Relaxed structures from a DFT study of these cases:
- the reaction O-H* + Hf(NMe2)4 → O-Hf(NMe2)3* + HNMe2 (Hf(NMe2)4 = tetrakis(dimethylamido)hafnium) at a full inhibitor layer of butanethiol (bound by BuSH + OH* → C4H9S* + H2O; 2.7 per nm²), less one molecule per cell, on amorphous TiO2 with 4.1 OH per nm²
- the reaction [C4H9S]* + Hf(NMe2)4 → NMe2* + [C4H9S]Hf(NMe2)3 (Hf(NMe2)4 = tetrakis(dimethylamido)hafnium) at a full inhibitor layer of butanethiol (bound by BuSH + OH* → C4H9S* + H2O; 2.7 per nm²), less one molecule per cell, on amorphous TiO2 with 4.1 OH per nm²
- tetrakis(dimethylamido)hafnium adsorbed on a full inhibitor layer of butanethiol (bound by BuSH + OH* → C4H9S* + H2O; 2.7 per nm²) on amorphous TiO2 with 4.1 OH per nm²
- the reaction O-H* + Hf(NMe2)4 → O-Hf(NMe2)3* + HNMe2 (Hf(NMe2)4 = tetrakis(dimethylamido)hafnium) at a full inhibitor layer of butanethiol (bound by BuSH + OH* → C4H9S* + H2O; 2.7 per nm²) on amorphous TiO2 with 4.1 OH per nm²
- tetrakis(dimethylamido)hafnium adsorbed on a full inhibitor layer of butanethiol (bound by BuSH + OH* → C4H9S* + H2O; 2.7 per nm²), less one molecule per cell, on amorphous TiO2 with 4.1 OH per nm²
- the reaction [C4H9S]* + Hf(NMe2)4 → NMe2* + [C4H9S]Hf(NMe2)3 (Hf(NMe2)4 = tetrakis(dimethylamido)hafnium) at a full inhibitor layer of butanethiol (bound by BuSH + OH* → C4H9S* + H2O; 2.7 per nm²) on amorphous TiO2 with 4.1 OH per nm²

They can include metastable forms and reference structures, such as a clean host or a free molecule. Learned potentials proposed many of the starting structures, and made any amorphous part.

A slab (C24H62HfN4O71S4Ti36), relaxed in r2SCAN+rVV10 with the first 47 atoms held:
202
Lattice="13 0 0 -6.5 11.2583 0 0 0 32.5" pbc="T T F"
O 7.145 3.862 6
O -3.152 5.491 6.403
O 4.19 3.112 6.476
O 3.922 0.177 6.751
Ti 8.773 4.061 6.781
O -2.293 8.465 6.923
O 9.6 2.466 7.042
Ti 5.65 3.967 7.07
Ti -2.344 6.75 7.476
Ti 3.905 1.723 7.724
O 5.365 5.664 7.66
Ti -2.189 10.043 7.885
O -0.652 6.258 7.987
Ti 9.406 1.253 8.396
O 8.118 4.448 8.43
O 4.618 8.38 8.356
O 4.009 11.092 8.418
O 5.609 2.754 8.466
O 7.615 0.843 8.588
O 2.293 1.978 8.579
O -0.467 9.516 8.633
O -3.709 9.711 8.83
Ti 5.281 6.845 9.042
O 4.681 0.531 9.054
O -3.212 6.684 9.059
O 7.301 7.459 9.077
O 1.489 4.777 9.332
O 6.505 10.214 9.358
Ti 4.756 9.804 9.48
Ti 6.247 1.338 9.596
Ti 8.244 5.801 9.605
Ti 0.101 5.889 9.558
Ti -5.105 9.102 9.731
O 9.809 2.031 9.945
O 3.756 6.204 9.909
Ti 1.299 1.832 10.098
Ti 0.307 9.35 10.187
O 2.165 9.78 10.227
O -0.526 1.768 10.281
O 6.402 5.481 10.282
O 0.693 7.411 10.531
Ti 2.87 4.807 10.566
O -1.097 5.112 10.661
O 4.293 3.589 10.766
O 5.373 8.192 10.752
O -0.17 11.157 10.923
O 1.778 0.325 10.963
O 6.796 2.557 11.119
O 8.875 5.01 11.146
Ti 10.974 1.426 11.205
O -1.371 8.979 11.247
O 1.81 3.094 11.317
O 4.399 10.724 11.269
Ti 5.821 4.223 11.432
O -4.393 8.842 11.453
Ti -2.471 4.947 11.807
Ti 2.673 10.159 11.955
O 10.689 3.056 12.138
O 1.959 5.504 12.1
O 8.839 0.736 12.191
O 4.673 5.605 12.31
Ti 1.515 7.298 12.265
O 3.127 8.131 12.34
Ti -2.795 8.627 12.304
Ti 5.064 7.512 12.362
O -2.51 6.785 12.457
O 0.945 9.352 12.451
Ti 2.169 0.093 12.719
Ti -0.692 10.478 12.657
O -2.651 10.661 12.734
Ti 7.535 1.885 12.784
O 6.833 7.005 12.929
O 11.84 1.181 13.19
Ti 1.84 3.44 13.179
O 6.196 3.881 13.364
O 6.363 0.711 13.524
O 2.166 1.681 13.53
O 5.501 8.988 13.455
O -2.211 4.789 13.735
O 0.406 6.824 13.742
O -5.598 10.412 13.656
H 0.174 5.884 13.833
Ti -1.516 3.035 13.899
O 0.218 3.678 13.907
Ti 7.339 8.372 13.945
O -1.183 9.108 13.929
O -3.768 8.228 14.043
O 3.484 10.375 14.04
Ti 5.413 10.793 13.979
O 8.367 2.748 14.135
Ti 4.697 5.006 14.114
O 3.157 4.082 14.254
Ti -2.961 6.466 14.344
O 4.314 6.752 14.535
O 8.535 5.619 14.916
Ti 7.44 4.22 15.02
H 4.435 1.243 15.232
Ti -0.398 8.148 15.212
H 0.56 1.686 15.292
O 1.42 8.535 15.435
O 10.843 2.648 15.514
O -1.657 6.8 15.491
O 5.84 5.099 15.62
O 6.85 7.911 15.644
Ti 2.877 9.535 15.564
H 2.277 0.023 15.659
Ti 5.316 7.126 16.107
C 0.567 1.163 16.246
H 2.65 2.655 16.193
C 4.39 1.412 16.311
H 0.611 4.922 16.258
S 5.798 11.086 16.252
O 4.163 8.637 16.355
C 1.967 0.631 16.514
H 5.089 2.219 16.554
Ti 9.362 2.31 16.565
O 7.98 3.483 16.595
H -3.31 9.462 16.627
S 8.269 0.143 16.658
C 2.974 1.765 16.741
H 2.995 5.578 16.679
H 4.753 0.502 16.798
H 0.257 1.892 17
H -3.022 7.805 17.138
C 0.408 5.126 17.313
S -1.012 9.103 17.258
H 0.106 6.174 17.406
C -2.816 8.849 17.382
H -4.545 11.216 17.374
H -0.452 4.519 17.612
H 2.965 2.034 17.803
C 2.832 5.696 17.76
H 2.603 6.754 17.922
H 1.908 3.79 18.087
H -2.307 6.04 18.111
O 9.964 2.336 18.179
H 4.474 4.348 18.198
C 1.634 4.844 18.165
H 9.336 4.91 18.239
H 1.479 8.858 18.186
H -5.413 9.465 18.335
S 5.449 6.539 18.365
C 1.512 10.99 18.434
H 11.828 1.346 18.528
C 4.094 5.32 18.525
H 8.034 7.801 18.567
H 3.068 9.493 18.593
H 0.433 11.063 18.579
C -2.984 5.539 18.817
C -3.316 9.163 18.782
C 1.998 9.601 18.802
H 8.499 0.516 19.018
H 7.643 3.648 19.005
C -4.791 8.809 18.956
H -3.144 10.222 19.017
H 1.408 5.027 19.223
H 5.619 10.398 19.244
H 1.039 0.77 19.304
H -3.59 6.313 19.308
H 6.635 2.258 19.411
H 0.657 2.505 19.441
N 11.978 1.249 19.532
H -2.72 8.591 19.502
H 3.878 5.252 19.595
H 4.014 11.014 19.666
C 0.4 1.509 19.802
C 7.271 3.052 19.839
N -2.232 4.767 19.791
H -0.678 6.186 19.862
C 5.08 11.126 19.857
H 1.675 7.143 20.115
Hf 10.325 2.827 20.191
C 1.718 9.3 20.271
H 6.618 3.7 20.443
C 7.771 8.869 20.412
H 0.64 9.384 20.449
C -1.34 5.629 20.54
H 3.274 7.8 20.466
H 6.724 8.583 20.523
N 8.35 2.501 20.636
C 2.207 7.916 20.675
H -5.098 9.872 20.829
H 0.588 1.473 20.873
H 2.194 10.064 20.897
H 5.27 10.919 20.908
H -4.632 8.183 21.02
H -1.893 6.378 21.13
H -0.718 5.049 21.225
H 7.183 0.929 21.43
H 2.044 7.729 21.738
C 7.827 1.758 21.762
N 11.093 2.526 22.078
H 9.836 4.228 22.288
H 12.334 0.854 22.377
H 8.638 1.335 22.359
H 7.212 2.393 22.42
C 11.877 1.671 22.93
C 10.467 3.564 22.893
H -0.314 2.225 23.433
H -1.782 4.197 23.387
H 11.262 1.222 23.727
H 9.821 3.133 23.673

A slab (C22H55HfN3O71S4Ti36), relaxed in r2SCAN+rVV10 with the first 47 atoms held:
192
Lattice="13 0 0 -6.5 11.2583 0 0 0 32.5" pbc="T T F"
O 7.145 3.862 6
O -3.152 5.491 6.403
O 4.19 3.112 6.476
O 3.922 0.177 6.751
Ti 8.773 4.061 6.781
O -2.293 8.465 6.923
O 9.6 2.466 7.042
Ti 5.65 3.967 7.07
Ti -2.344 6.75 7.476
Ti 3.905 1.723 7.724
O 5.365 5.664 7.66
Ti -2.189 10.043 7.885
O -0.652 6.258 7.987
Ti 9.406 1.253 8.396
O 8.118 4.448 8.43
O 4.618 8.38 8.356
O 4.009 11.092 8.418
O 5.609 2.754 8.466
O 7.615 0.843 8.588
O 2.293 1.978 8.579
O -0.467 9.516 8.633
O -3.709 9.711 8.83
Ti 5.281 6.845 9.042
O 4.681 0.531 9.054
O -3.212 6.684 9.059
O 7.301 7.459 9.077
O 1.489 4.777 9.332
O 6.505 10.214 9.358
Ti 4.756 9.804 9.48
Ti 6.247 1.338 9.596
Ti 8.244 5.801 9.605
Ti 0.101 5.889 9.558
Ti -5.105 9.102 9.731
O 9.809 2.031 9.945
O 3.756 6.204 9.909
Ti 1.299 1.832 10.098
Ti 0.307 9.35 10.187
O 2.165 9.78 10.227
O -0.526 1.768 10.281
O 6.402 5.481 10.282
O 0.693 7.411 10.531
Ti 2.87 4.807 10.566
O -1.097 5.112 10.661
O 4.293 3.589 10.766
O 5.373 8.192 10.752
O -0.17 11.157 10.923
O 1.778 0.325 10.963
O 6.794 2.545 11.134
O 8.867 5.009 11.147
Ti 10.976 1.43 11.203
O -1.378 8.987 11.247
O 1.813 3.089 11.322
O 4.385 10.735 11.271
Ti 5.833 4.213 11.423
O -4.402 8.845 11.452
Ti -2.475 4.955 11.8
Ti 2.657 10.173 11.962
O 10.666 3.058 12.14
O 1.971 5.507 12.101
O 8.801 0.749 12.218
O 4.693 5.592 12.31
Ti 1.518 7.297 12.266
O 3.125 8.135 12.338
Ti -2.807 8.632 12.303
O -2.519 6.793 12.442
Ti 5.06 7.511 12.362
O 0.936 9.354 12.447
Ti -0.706 10.473 12.646
Ti 2.154 0.088 12.723
O -2.664 10.662 12.735
Ti 7.505 1.896 12.839
O 6.828 7.006 12.929
O 11.866 1.191 13.171
Ti 1.857 3.422 13.185
O 6.258 3.869 13.359
O 6.322 0.723 13.52
O 5.488 8.98 13.465
O 2.138 1.664 13.556
O -2.189 4.805 13.717
O 0.409 6.821 13.743
O -5.607 10.399 13.653
H 0.183 5.879 13.835
Ti -1.483 3.045 13.867
O 0.243 3.707 13.909
O -1.19 9.107 13.922
O -3.777 8.227 14.04
Ti 7.326 8.366 13.958
O 3.471 10.382 14.022
Ti 5.407 10.796 13.963
Ti 4.714 4.996 14.107
O 3.194 4.049 14.243
O 8.326 2.64 14.309
Ti -2.957 6.47 14.333
O 4.31 6.726 14.532
O 8.534 5.615 14.883
Ti 7.432 4.234 15.058
Ti -0.393 8.154 15.203
H 4.305 1.194 15.295
O 1.425 8.568 15.393
O 10.832 2.663 15.451
O -1.665 6.815 15.488
H 0.388 1.833 15.551
O 5.835 5.079 15.631
Ti 2.869 9.573 15.564
H 2.115 0.065 15.717
O 6.831 7.895 15.653
Ti 5.288 7.127 16.116
H 2.536 2.662 16.223
H 0.653 5.009 16.197
S 5.716 11.055 16.239
O 4.13 8.618 16.338
C 0.428 1.173 16.416
C 4.268 1.408 16.366
Ti 9.29 2.303 16.399
S 8.173 0.161 16.632
C 1.844 0.651 16.599
H 4.971 2.223 16.568
H -3.254 9.557 16.628
O 8.017 3.56 16.653
H 3.017 5.519 16.669
C 2.856 1.785 16.794
H 4.635 0.52 16.889
H -3.004 7.874 17.068
C 0.409 5.224 17.242
H 0.082 1.745 17.284
H 0.136 6.281 17.323
S -0.969 9.124 17.251
C -2.779 8.901 17.36
H -4.621 11.223 17.449
H -0.481 4.646 17.503
C 2.828 5.698 17.738
H 2.857 2.084 17.847
H 2.626 6.769 17.84
O 9.992 2.241 18.012
H 1.805 3.841 18.127
C 1.588 4.911 18.147
H 9.464 5.022 18.248
H -2.279 6.269 18.241
H 1.681 8.922 18.217
H 4.429 4.339 18.278
H -5.39 9.406 18.294
S 5.443 6.518 18.365
C 1.577 11.055 18.437
H 8.101 7.754 18.531
H 3.242 9.682 18.54
C 4.062 5.332 18.551
H 0.509 11.071 18.659
C -3.29 9.163 18.766
C 2.177 9.71 18.798
C -2.888 5.625 18.891
C -4.757 8.767 18.921
H 8.57 0.616 18.96
H -3.149 10.219 19.031
H 1.34 5.155 19.186
H 6.196 11.09 19.255
H -3.536 6.271 19.5
H -2.684 8.587 19.475
H 3.821 5.319 19.617
H 11.025 0.16 19.704
N -2.043 4.793 19.727
H 1.438 1.531 19.815
Hf 10.726 2.789 19.766
C 12.068 0.3 20.025
H -0.552 6.257 20.021
H 8.061 3.74 20.094
H 1.92 7.252 20.136
N -0.627 1.713 20.197
C 2.001 9.409 20.284
H 3.55 7.89 20.353
C 7.787 8.823 20.371
H 6.728 8.575 20.462
H 0.94 9.502 20.544
C 0.748 1.939 20.569
C -1.204 5.585 20.599
C 2.505 8.019 20.649
H 0.952 3.008 20.661
H 7.164 2.415 20.839
H -5.055 9.817 20.797
H 2.534 10.166 20.867
C 8.032 3.08 20.968
H -4.649 8.111 20.98
H 5.696 10.994 20.959
N 9.264 2.322 21.098
H -0.563 4.948 21.217
H -1.802 6.214 21.276
H 0.993 1.459 21.527
H 2.428 7.836 21.723
H 7.841 3.709 21.85
H 8.396 0.747 22.208
C 9.244 1.447 22.246
H 10.164 0.861 22.302
H 9.149 2.014 23.185

A slab (C16H38O71S4Ti36), relaxed in r2SCAN+rVV10 with the first 47 atoms held:
165
Lattice="13 0 0 -6.5 11.2583 0 0 0 30" pbc="T T F"
O 7.145 3.862 6
O -3.152 5.491 6.403
O 4.19 3.112 6.476
O 3.922 0.177 6.751
Ti 8.773 4.061 6.781
O -2.293 8.465 6.923
O 9.6 2.466 7.042
Ti 5.65 3.967 7.07
Ti -2.344 6.75 7.475
Ti 3.905 1.723 7.724
O 5.365 5.664 7.66
Ti -2.189 10.043 7.885
O -0.652 6.258 7.987
Ti 9.406 1.253 8.396
O 8.118 4.448 8.43
O 4.618 8.38 8.356
O 4.009 11.092 8.418
O 5.609 2.754 8.466
O 7.615 0.843 8.588
O 2.293 1.978 8.579
O -0.467 9.516 8.633
O -3.709 9.711 8.83
Ti 5.281 6.845 9.042
O 4.681 0.531 9.054
O -3.212 6.684 9.059
O 7.301 7.459 9.077
O 1.489 4.777 9.332
O 6.505 10.214 9.357
Ti 4.756 9.804 9.48
Ti 6.247 1.338 9.596
Ti 8.244 5.801 9.605
Ti 0.101 5.889 9.558
Ti -5.105 9.102 9.731
O 9.809 2.031 9.945
O 3.756 6.204 9.909
Ti 1.299 1.832 10.098
Ti 0.307 9.35 10.187
O 2.165 9.78 10.227
O -0.526 1.768 10.281
O 6.402 5.481 10.282
O 0.693 7.411 10.531
Ti 2.87 4.807 10.566
O -1.097 5.112 10.661
O 4.293 3.589 10.766
O 5.373 8.192 10.752
O -0.17 11.157 10.923
O 1.778 0.325 10.963
O 6.791 2.58 11.09
Ti 10.989 1.415 11.198
O 8.911 5.054 11.162
O 1.806 3.084 11.337
O -1.346 8.97 11.329
O 4.388 10.719 11.254
Ti 5.798 4.262 11.447
O -4.416 8.722 11.427
Ti -2.44 4.933 11.839
Ti 2.682 10.122 11.939
O 1.943 5.523 12.098
O 8.816 0.707 12.206
O 10.692 3.043 12.162
O 4.645 5.617 12.306
Ti 1.537 7.312 12.29
O 3.141 8.164 12.327
Ti -2.865 8.561 12.297
Ti 5.092 7.532 12.382
O 0.957 9.349 12.45
O -2.395 6.763 12.513
Ti 2.185 0.086 12.728
Ti 7.486 1.838 12.679
Ti -0.726 10.399 12.674
O -2.689 10.543 12.75
O 6.806 6.949 12.992
O 11.907 1.177 13.068
Ti 1.875 3.393 13.211
O 6.218 3.94 13.352
O 6.273 0.755 13.462
O 5.547 9.002 13.454
O 2.253 1.649 13.567
O -5.529 10.351 13.647
O -2.137 4.75 13.78
Ti -1.461 2.96 13.894
O 0.599 6.957 13.916
O 0.267 3.599 13.957
H 0.338 6.03 14.039
O -3.72 8.186 14.04
Ti 7.343 8.316 14.021
Ti 5.511 10.835 13.975
O 8.311 2.711 14.095
Ti 4.702 5.052 14.128
O -1.025 9.31 14.159
O 3.624 10.501 14.158
O 3.193 4.088 14.252
Ti -2.839 6.443 14.401
O 4.257 6.813 14.481
H 7.227 0.352 14.881
Ti 7.423 4.308 14.997
O 8.618 5.624 14.967
O 10.661 2.441 15.378
Ti -0.269 8.266 15.395
O 7.993 0.37 15.49
O -1.538 6.856 15.513
O 5.909 5.149 15.572
O 1.455 8.917 15.622
O 6.782 7.949 15.678
H 3.863 0.148 15.807
Ti 8.95 1.997 15.839
Ti 2.847 10.015 15.759
H -4.761 10.458 15.787
H 1.964 1.799 16.032
H 4.377 2.58 15.952
S 12.622 0.312 16.064
Ti 5.051 7.36 16.062
H -0.06 4.722 16.299
O 4.105 8.842 16.405
O 7.967 3.316 16.493
C -5.189 11.081 16.57
C 3.666 0.697 16.738
H 1.734 6.558 16.739
C 2.183 1.055 16.802
H 5.625 1.626 16.775
C 4.571 1.919 16.801
H -0.051 3.257 17.279
H 2.241 4.235 17.276
C 0.084 4.34 17.313
H -3.298 8.91 17.253
H 3.922 0.007 17.545
H -2.576 7.32 17.511
S -0.903 9.024 17.508
H -5.296 10.468 17.467
S 9.725 0.411 17.641
H 4.412 2.504 17.71
H 1.939 1.516 17.764
C 1.454 4.735 17.849
C 1.664 6.243 17.789
H 0.834 11.255 17.819
H -0.717 4.761 17.929
S 4.457 6.075 17.894
C -2.574 8.353 17.856
H 0.786 6.749 18.209
C 8.136 0.166 18.541
C 2.885 6.77 18.531
H 2.935 7.858 18.474
H 7.728 2.252 18.84
H 1.56 4.396 18.886
H 1.766 10.505 19.114
C -2.929 8.418 19.334
H -3.891 10.34 19.323
C 7.811 1.345 19.446
H 5.691 0.989 19.502
H -3.861 7.854 19.468
H 2.841 6.484 19.585
H -2.189 10.392 19.738
H -2.162 7.889 19.911
C -3.11 9.822 19.892
H 8.636 1.505 20.148
C 6.508 1.131 20.218
H 0.125 10.261 20.675
H 6.281 2.053 20.761
C 0.054 11.22 21.193
C -3.475 9.816 21.37
H -4.41 9.278 21.541
H -3.598 10.83 21.756
H -0.847 11.187 21.808
H 7.412 0.046 21.865
H -2.698 9.325 21.961

A slab (C24H62HfN4O71S4Ti36), relaxed in r2SCAN+rVV10 with the first 47 atoms held:
202
Lattice="13 0 0 -6.5 11.2583 0 0 0 32.5" pbc="T T F"
O 7.145 3.862 6
O -3.152 5.491 6.403
O 4.19 3.112 6.476
O 3.922 0.177 6.751
Ti 8.773 4.061 6.781
O -2.293 8.465 6.923
O 9.6 2.466 7.042
Ti 5.65 3.967 7.07
Ti -2.344 6.75 7.476
Ti 3.905 1.723 7.724
O 5.365 5.664 7.66
Ti -2.189 10.043 7.885
O -0.652 6.258 7.987
Ti 9.406 1.253 8.396
O 8.118 4.448 8.43
O 4.618 8.38 8.356
O 4.009 11.092 8.418
O 5.609 2.754 8.466
O 7.615 0.843 8.588
O 2.293 1.978 8.579
O -0.467 9.516 8.633
O -3.709 9.711 8.83
Ti 5.281 6.845 9.042
O 4.681 0.531 9.054
O -3.212 6.684 9.059
O 7.301 7.459 9.077
O 1.489 4.777 9.332
O 6.505 10.214 9.358
Ti 4.756 9.804 9.48
Ti 6.247 1.338 9.596
Ti 8.244 5.801 9.605
Ti 0.101 5.889 9.558
Ti -5.105 9.102 9.731
O 9.809 2.031 9.945
O 3.756 6.204 9.909
Ti 1.299 1.832 10.098
Ti 0.307 9.35 10.187
O 2.165 9.78 10.227
O -0.526 1.768 10.281
O 6.402 5.481 10.282
O 0.693 7.411 10.531
Ti 2.87 4.807 10.566
O -1.097 5.112 10.661
O 4.293 3.589 10.766
O 5.373 8.192 10.752
O -0.17 11.157 10.923
O 1.778 0.325 10.963
O 6.783 2.57 11.103
Ti 10.992 1.424 11.203
O 8.913 5.053 11.162
O 4.382 10.73 11.249
O 1.796 3.102 11.312
O -1.361 8.974 11.302
O -4.404 8.766 11.439
Ti 5.793 4.274 11.464
Ti -2.44 4.948 11.843
Ti 2.691 10.108 11.926
O 1.944 5.524 12.097
O 8.824 0.692 12.225
O 10.693 3.053 12.169
O 4.657 5.615 12.332
Ti 1.534 7.314 12.277
O 3.139 8.172 12.35
Ti -2.853 8.584 12.319
Ti 5.111 7.533 12.397
O 0.946 9.345 12.431
O -2.417 6.777 12.518
Ti -0.724 10.411 12.648
Ti 2.186 0.09 12.729
Ti 7.498 1.83 12.686
O -2.673 10.586 12.738
O 6.819 6.972 12.982
O 11.929 1.185 13.092
Ti 1.877 3.435 13.185
O 6.262 3.954 13.361
O 5.573 9.058 13.393
O 6.313 0.723 13.481
O 2.269 1.682 13.498
O -5.491 10.385 13.736
O -2.123 4.778 13.785
O 0.515 6.908 13.845
Ti -1.446 2.983 13.892
H 0.239 5.98 13.936
O 0.275 3.63 13.964
Ti 7.323 8.335 14.041
Ti 5.552 10.853 14.015
O 8.333 2.663 14.123
O -3.736 8.19 14.061
O -1.097 9.23 14.066
O 3.19 4.116 14.21
Ti 4.717 5.083 14.19
O 3.674 10.529 14.257
Ti -2.856 6.462 14.413
O 4.378 6.843 14.51
H 7.258 0.328 14.944
Ti 7.445 4.278 14.997
O 8.615 5.629 14.977
H 4.527 1.755 15.143
Ti -0.27 8.251 15.3
O 10.704 2.476 15.389
O 1.478 8.915 15.388
O 8 0.35 15.582
O 5.939 5.047 15.632
O -1.578 6.904 15.567
O 6.685 7.949 15.649
H 2.088 1.524 15.663
Ti 2.822 10.006 15.778
Ti 9.005 1.988 15.858
H 1.704 6.358 15.854
H -4.809 10.282 16.08
S 12.608 0.246 16.156
C 4.633 1.712 16.23
Ti 4.995 7.328 16.267
H -2.626 10.972 16.311
H 1.062 4.005 16.435
H 5.671 1.46 16.462
O 8.042 3.314 16.518
O 4.011 8.781 16.543
C 2.215 1.051 16.635
H 4.427 2.713 16.616
H -0.226 5.165 16.708
C -5.195 11.09 16.702
C 3.684 0.67 16.812
C 1.718 6.003 16.887
C 0.757 4.839 17.075
S 3.461 5.532 17.183
H -2.767 8.083 17.291
H 1.913 1.789 17.385
S -0.649 9.233 17.384
H 7.59 5.959 17.552
H 1.467 6.835 17.551
S 9.803 0.448 17.664
H -5.294 10.71 17.722
H 3.911 0.5 17.871
H -0.358 2.484 17.985
H 7.42 8.376 17.954
H 7.511 1.225 18.063
H 6.278 4.908 18.074
C -2.169 8.513 18.097
N 5.835 6.986 18.181
C 6.777 5.86 18.281
H -1.474 3.779 18.377
H 5.875 9.088 18.449
H 4.058 3.203 18.533
C 0.612 4.359 18.512
H -2.739 9.334 18.541
C 8.25 0.662 18.639
C 6.531 8.223 18.576
C -0.51 3.338 18.65
H -1.075 6.781 18.715
H -3.407 6.083 18.757
H 1.327 10.933 18.82
H 1.56 3.933 18.852
H 3.451 8.847 18.94
H 1.687 8.798 19.02
C -1.819 7.463 19.139
H 0.423 5.219 19.165
H 7.227 5.823 19.279
C 3.942 3.041 19.602
C -3.021 6.654 19.608
H 6.836 8.164 19.627
C 2.605 8.646 19.609
H 9.149 2.303 19.691
H -0.593 2.958 19.671
Hf 4.283 6.213 19.676
H 2.974 2.539 19.76
C 8.597 1.388 19.932
H 4.715 2.333 19.933
H -3.827 7.33 19.916
H -1.34 7.955 19.993
H 6.067 0.062 20.239
H 6.76 2.467 20.203
N 2.671 7.308 20.153
N 4.009 4.292 20.328
H 2.623 9.412 20.402
H 9.277 0.762 20.521
H -1.846 5.05 20.47
C -2.671 5.709 20.75
H 0.633 7.172 20.675
C 7.361 1.739 20.758
H 9.48 5.081 21.027
C 6.508 0.529 21.124
C 1.63 7.042 21.116
N 5.458 6.778 21.279
H 6.582 5.002 21.352
H 1.701 6.018 21.485
H -2.364 6.267 21.638
H 4.541 8.644 21.584
H 0.607 11.029 21.635
H 7.688 2.247 21.671
C 3.804 4.046 21.746
H 7.515 6.47 21.714
H 5.688 0.81 21.788
C 6.532 5.983 21.832
H 2.818 3.593 21.931
H 6.281 8.628 21.92
H 1.698 7.725 21.977
C 5.352 8.035 21.987
H 4.558 3.351 22.146
H 3.868 4.973 22.318
H 6.392 5.816 22.912
H 5.157 7.88 23.06

A slab (C14H35NO71S3Ti36), relaxed in r2SCAN+rVV10 with the first 47 atoms held:
160
Lattice="13 0 0 -6.5 11.2583 0 0 0 32.5" pbc="T T F"
O 7.145 3.862 6
O -3.152 5.491 6.403
O 4.19 3.112 6.476
O 3.922 0.177 6.751
Ti 8.773 4.061 6.781
O -2.293 8.465 6.923
O 9.6 2.466 7.042
Ti 5.65 3.967 7.07
Ti -2.344 6.75 7.476
Ti 3.905 1.723 7.724
O 5.365 5.664 7.66
Ti -2.189 10.043 7.885
O -0.652 6.258 7.987
Ti 9.406 1.253 8.396
O 8.118 4.448 8.43
O 4.618 8.38 8.356
O 4.009 11.092 8.418
O 5.609 2.754 8.466
O 7.615 0.843 8.588
O 2.293 1.978 8.579
O -0.467 9.516 8.633
O -3.709 9.711 8.83
Ti 5.281 6.845 9.042
O 4.681 0.531 9.054
O -3.212 6.684 9.059
O 7.301 7.459 9.077
O 1.489 4.777 9.332
O 6.505 10.214 9.358
Ti 4.756 9.804 9.48
Ti 6.247 1.338 9.596
Ti 8.244 5.801 9.605
Ti 0.101 5.889 9.558
Ti -5.105 9.102 9.731
O 9.809 2.031 9.945
O 3.756 6.204 9.909
Ti 1.299 1.832 10.098
Ti 0.307 9.35 10.187
O 2.165 9.78 10.227
O -0.526 1.768 10.281
O 6.402 5.481 10.282
O 0.693 7.411 10.531
Ti 2.87 4.807 10.566
O -1.097 5.112 10.661
O 4.293 3.589 10.766
O 5.373 8.192 10.752
O -0.17 11.157 10.923
O 1.778 0.325 10.963
O 6.79 2.59 11.08
Ti 10.99 1.41 11.195
O 8.91 5.044 11.157
O 4.386 10.718 11.249
O 1.798 3.092 11.328
Ti 5.796 4.269 11.449
O -4.437 8.721 11.434
O -1.337 8.961 11.353
Ti -2.442 4.923 11.835
Ti 2.683 10.129 11.948
O 1.943 5.514 12.106
O 8.814 0.71 12.192
O 10.694 3.037 12.164
O 4.644 5.627 12.313
Ti 1.541 7.315 12.283
O 3.146 8.157 12.341
Ti -2.878 8.549 12.284
Ti 5.098 7.539 12.383
O -2.41 6.754 12.505
O 0.961 9.345 12.45
Ti 2.194 0.092 12.729
Ti 7.485 1.846 12.664
Ti -0.728 10.399 12.685
O -2.688 10.52 12.766
O 6.807 6.955 12.996
O 11.916 1.174 13.069
Ti 1.872 3.425 13.203
O 6.233 3.952 13.348
O 6.26 0.778 13.436
O 5.56 9.017 13.444
O 2.281 1.674 13.524
O -5.516 10.375 13.669
O -2.135 4.747 13.778
Ti -1.458 2.953 13.894
O 0.566 6.949 13.884
O 0.27 3.601 13.975
H 0.28 6.027 13.99
O -3.703 8.188 14.033
Ti 7.359 8.343 13.998
Ti 5.503 10.842 13.997
O 8.308 2.706 14.091
Ti 4.707 5.052 14.136
O 3.624 10.514 14.122
O -0.955 9.397 14.237
O 3.193 4.095 14.26
Ti -2.853 6.431 14.398
O 4.281 6.788 14.555
H 7.231 0.321 14.836
Ti 7.411 4.28 15.012
O 8.606 5.6 14.991
O 7.996 0.328 15.445
H 4.455 2.063 15.405
O 10.652 2.428 15.366
Ti -0.221 8.251 15.389
O -1.556 6.882 15.489
O 5.872 5.073 15.619
O 1.531 8.814 15.611
O 6.849 7.999 15.667
Ti 2.873 9.98 15.744
H 2.075 1.594 15.809
Ti 8.944 1.957 15.816
H -4.86 10.3 15.942
H -2.648 10.998 16.01
S 12.614 0.35 16.087
Ti 5.141 7.371 16.108
O 4.203 8.919 16.341
C 4.641 1.691 16.416
H 5.681 1.365 16.475
O 7.95 3.259 16.495
C -5.229 11.052 16.636
C 3.692 0.545 16.738
C 2.227 0.982 16.698
H -3.01 8.588 16.886
H 4.514 2.527 17.11
H 4.158 4.768 17.425
S 9.682 0.395 17.646
H 1.987 1.615 17.558
H 8.358 6.874 17.574
S -0.715 8.918 17.562
H -5.364 10.57 17.607
H 3.94 0.119 17.715
H 7.256 0.346 17.746
H -2.193 6.37 17.816
N 4.976 6.648 17.84
C -2.475 8.496 17.834
C 4.432 5.387 18.279
C -2.686 7.119 18.44
C 8.048 0.326 18.497
H 9.083 4.644 18.49
H 5.695 8.495 18.539
H -2.867 9.269 18.502
C 8.829 6.788 18.56
H 5.161 4.825 18.88
H 3.537 5.542 18.896
C 5.246 7.574 18.92
H 8.225 2.403 19.029
H 1.494 10.612 18.988
H 5.841 1.929 19.081
H 7.529 5.143 19.143
C 8.593 5.392 19.118
H 8.34 7.536 19.197
H -2.206 7.075 19.424
H 4.323 7.849 19.449
C 7.894 1.47 19.493
H 5.944 7.133 19.644
C 6.444 1.637 19.948
H -0.716 10.823 19.877
H 8.991 5.294 20.131
H 8.546 1.294 20.355
C 5.843 0.391 20.589
H 6.399 2.474 20.651
H 4.833 0.588 20.953
H 6.444 0.056 21.439
